Crystal record: Ag2SnGeAs2 (P1)

Ag2SnGeAs2 was derived from AuSnAs (C2; itself a constructed crystal) by replacing 50% of the Sn by Ge in an ordered pattern, then replacing Au by Ag.

Our DFT code relaxed the cell in PBEsol, with our DFT code's soft PAW datasets, plane waves to 420 eV, Gaussian smearing of 0.1 eV. That geometry also served for TASK (VASP). A copy was also relaxed with the machine-learned potential MACE-MPA-0 and r2SCAN (GPAW).

Computing times, on virtual CPUs of a shared AMD EPYC server
Method | k-points | One run
PBEsol (our DFT code) | 8×8×7 | 3.7 min on 1 CPU
TASK (VASP) | 8×8×7 | not given
r2SCAN (GPAW) | 8×8×7 | not given
HSE12 (our DFT code) | 5×5×4 | 2.3 min on 2 CPUs
HSE06 (our DFT code) | 5×5×4 | 2.3 min on 2 CPUs
MACE-MPA-0 | n/a | under 1 s on 1 CPU
One run is the wall time to compute the 6-atom cell from scratch, at fixed geometry with those k-points, plus any analysis of its bands, orbitals and charges, which differs between methods.

TASK is a meta-GGA for band gaps, whose exchange depends strongly on the kinetic energy density, with LDA correlation. The density of states is a broadened average over interpolated bands, and can be 20% or more from the value at the Fermi level itself.

The crystal is triclinic (P1). Its primitive cell in POSCAR format:
Ag2SnGeAs2
1.0
-3.5931 3.2995 0.1743
-3.5417 -3.2222 0.0828
-2.9208 0.1097 5.8994
As Ge Sn Ag
2 1 1 2
Direct
0.9631 0.6719 0.5735
0.3422 0.068 0.4051
0.1488 0.393 0.1069
0.5648 0.8238 0.9164
0.7866 0.7743 0.2417
0.223 0.2404 0.7564

Formation energy (eV/atom): PBEsol gives 0.127, MACE-MPA-0 gives 0.118, r2SCAN gives 0.127
Volume per atom (Å³): PBEsol gives 22.46, MACE-MPA-0 gives 23.53, r2SCAN gives 23.63
Bulk modulus (GPa): MACE-MPA-0 gives 30
Density of states at E_F (states/eV per atom): PBEsol gives 0.24, TASK gives 0.14, r2SCAN gives 0.15

It has no band gap in PBEsol.

At 0 K, MACE-MPA-0 finds no imaginary vibration in a supercell of 48 atoms. In PBEsol it is unstable against its elements.